Relaxed structures from a DFT study of the reaction AlCl3(g) → AlCl2* + Cl* (dissociative adsorption) at two neighbouring top atoms (bare C and bare C) on otherwise H-covered 4H-SiC(000-1)

They can include metastable forms and reference structures, such as a clean host or a free molecule. Learned potentials proposed many of the starting structures, and made any amorphous part.

A slab (AlC48Cl3H22Si48), relaxed in r2SCAN+rVV10 with the first 36 atoms held:
122
Lattice="10.6518 0 0 -5.3259 9.2247 0 0 0 25" pbc="T T F"
H 3.551 0 6
H 8.877 0 6
H 0.888 1.538 6
H 6.213 1.538 6
H -1.775 3.075 6
H 3.551 3.075 6
H 0.888 4.612 6
H 6.213 4.612 6
H -1.775 6.15 6
H 3.551 6.15 6
H -4.438 7.687 6
H 0.888 7.687 6
Si 3.551 0 7.49
Si 8.877 0 7.49
Si 0.888 1.538 7.49
Si 6.213 1.538 7.49
Si -1.775 3.075 7.49
Si 3.551 3.075 7.49
Si 0.888 4.612 7.49
Si 6.213 4.612 7.49
Si -1.775 6.15 7.49
Si 3.551 6.15 7.49
Si -4.438 7.687 7.49
Si 0.888 7.687 7.49
C 0 0 8.117
C 5.326 0 8.117
C 2.663 1.538 8.117
C 7.989 1.538 8.117
C 0 3.075 8.117
C 5.326 3.075 8.117
C -2.663 4.612 8.117
C 2.663 4.612 8.117
C 0 6.15 8.117
C 5.326 6.15 8.117
C -2.663 7.687 8.117
C 2.663 7.687 8.117
Si 2.663 1.536 10.007
Si 7.991 1.538 10.005
Si 0 3.075 10.007
Si 5.327 3.075 10.006
Si -2.663 4.614 10.009
Si 2.662 4.613 10.007
Si -0.001 6.151 10.008
Si 5.326 6.151 10.008
Si -2.663 7.686 10.007
Si 2.662 7.687 10.009
Si -5.326 9.224 10.007
Si 0 9.224 10.007
C 8.877 -0.001 10.639
C 0.888 1.537 10.641
C 6.215 1.537 10.636
C -1.775 3.076 10.64
C 3.551 3.076 10.64
C 0.887 4.613 10.641
C 6.212 4.613 10.643
C 3.551 6.148 10.644
C -1.775 6.151 10.646
C -4.438 7.687 10.644
C 0.885 7.687 10.645
C -1.776 9.223 10.641
Si 0.886 1.532 12.524
Si 6.223 1.537 12.516
Si -1.773 3.077 12.523
Si 3.55 3.075 12.519
Si 0.885 4.618 12.523
Si 6.217 4.613 12.527
Si -1.775 6.154 12.534
Si 3.547 6.152 12.528
Si -4.438 7.687 12.53
Si 0.884 7.689 12.532
Si -1.779 9.217 12.523
Si 3.551 9.223 12.522
C 7.103 0 13.15
C 4.441 1.535 13.131
C 9.762 1.537 13.149
C 1.776 3.076 13.149
C 7.103 3.077 13.149
C 1.777 0.001 13.161
C -0.887 4.614 13.157
C 4.436 4.607 13.165
C 1.775 6.15 13.156
C 7.101 6.149 13.158
C -0.891 7.692 13.175
C 4.437 7.687 13.155
Si 4.46 1.495 14.999
Si 9.759 1.537 15.04
Si 1.736 3.074 15.03
Si 7.104 3.076 15.039
Si 1.773 6.154 15.049
Si 4.442 7.692 15.048
Si 1.781 9.222 15.043
Si 1.784 0.003 15.062
Si -0.89 4.618 15.051
Si 4.455 4.635 15.056
Si -3.55 6.154 15.052
Si -0.892 7.706 15.085
C 8.878 0.002 15.641
C 0.88 1.542 15.635
C 6.217 1.54 15.62
C 3.549 3.049 15.589
C -1.776 3.077 15.639
C 0.889 4.615 15.646
C -4.437 7.688 15.639
C 0.893 7.69 15.642
C 3.551 0.025 15.71
C 6.218 4.61 15.65
C -1.777 6.156 15.654
C 3.55 6.151 15.651
H 8.877 0.006 16.741
H 0.846 1.55 16.734
H 6.223 1.528 16.719
H 8.872 3.068 16.739
H 0.885 4.607 16.746
H -4.442 7.692 16.738
H 0.914 7.701 16.741
H 6.231 4.611 16.751
H -1.786 6.14 16.755
H 3.55 6.167 16.752
Cl 3.547 2.856 17.452
Al 3.553 0.382 17.628
Cl 1.82 0.04 18.807
Cl 5.288 0.044 18.804
